Relaxed structures from a DFT study of the etch step (*N)3Si(NH2) + HF(g) + NH3(g) → (*N)2SiF(NH2) + *NH + NH3(g) (HF breaking the Si-N back bond, with NH3 as the proton's relay) on amorphous Si3N4 with 4.3 NH2 and 4.3 NH per nm²

They can include metastable forms, forms that only their symmetry keeps from distorting, and reference structures, such as a clean host or a free molecule. Many lattices were held, and may come from another functional. Learned potentials proposed many of the starting structures, and made any amorphous part.

A slab (1 F, 29 H, 46 N and 31 Si atoms), relaxed in r2SCAN+rVV10 with the first 39 atoms held:
107
Lattice="10.7284 0 0 0.5929 10.8538 0 0 0 25" pbc="T T F"
H 2.188 4.547 6
H 5.754 2.33 6.18
H 10.494 4.261 6.169
H 3.997 7.335 6.398
H 6.981 8.052 6.418
H 3.483 2.948 6.589
H 6.258 10.457 6.727
H 5.228 4.859 6.786
Si 1.007 4.577 6.898
H 1.956 8.568 7.009
H 10.335 1.802 7.179
N 3.734 6.919 7.282
Si 5.192 1.868 7.478
N 3.711 2.662 7.536
N 8.811 6.255 7.483
H 2.967 10.382 7.474
N 5.474 0.144 7.553
H 8.732 0.884 7.606
H 11.187 8.916 7.608
N 0.959 6.191 7.706
Si 7.428 7.49 7.714
N 8.138 0.096 7.828
Si 4.791 5.75 7.882
Si 2.231 7.385 7.867
N 10.335 8.554 8.019
N 1.193 3.546 8.275
Si 10.277 6.88 8.401
N 3.258 10.443 8.433
Si 10.619 2.415 8.501
N 6.178 6.616 8.522
Si 6.697 0.455 8.707
N 6.376 2.136 8.839
Si 2.889 3.427 8.774
Si 9.291 9.658 8.783
Si 8.696 4.95 8.914
N 7.897 8.588 8.904
N 9.094 3.269 8.985
N 3.942 4.813 9.137
N 2.371 7.853 9.543
Si 2.258 0.79 9.622
N 0.54 1.141 9.557
Si 3.496 9.257 9.626
Si 7.487 3.028 9.843
N 9.806 5.979 9.778
N 7.281 4.743 9.9
N 3.035 2.277 10.03
N 4.993 8.626 9.997
Si 6.651 8.922 10.045
Si 6.452 6.212 10.217
N 7.112 10.532 10.345
N 9.652 10.525 10.316
Si 3.974 5.106 10.815
N 3.433 10.552 10.802
Si 10.531 0.275 10.903
H 0.244 3.681 10.932
Si 1.994 7.088 11.133
N 7.062 7.6 11.105
N 5.05 6.295 11.253
N 7.734 2.407 11.447
N 2.403 5.385 11.431
Si 10.052 5.735 11.438
N 4.711 3.776 11.537
Si 8.436 10.332 11.515
Si 3.685 2.462 11.626
N 10.291 4.034 11.597
Si 4.726 7.96 11.619
N 0.97 9.692 11.612
N 0.403 7.05 11.736
N 4.749 1.256 12.21
N 10.517 1.397 12.25
N 3.058 8.029 12.159
Si 9.351 2.737 12.255
Si 4.376 10.712 12.262
H 5.111 4.048 12.43
Si 10.66 8.563 12.417
N 8.984 8.861 12.375
Si 6.436 1.742 12.548
N 8.785 6.038 12.545
Si 7.952 7.504 12.55
N 5.27 9.292 12.597
N 2.356 2.798 12.738
Si 2.144 9.409 12.846
N 7.388 0.369 12.906
Si 2.224 4.52 12.958
Si 1.287 1.494 13.244
H 8.607 5.305 13.228
N 2.344 0.036 13.295
H 5.83 9.153 13.432
F 0.896 4.879 13.78
H 7.914 10.675 13.752
N 6.199 2.773 13.896
N 8.99 3.262 13.863
H 3.62 6.09 13.928
N 0.883 8.795 13.874
N 3.495 5.083 13.994
N 7.034 7.629 14.023
H 6.821 3.544 14.093
H 5.261 2.931 14.233
H 6.365 6.883 14.19
H 9.864 3.46 14.348
H 8.483 2.592 14.43
H 1.019 8.055 14.551
N 0.744 1.859 14.837
H 7.616 7.716 14.848
H 3.38 4.84 14.972
H 10.715 1.26 15.148
H 1.481 1.817 15.531
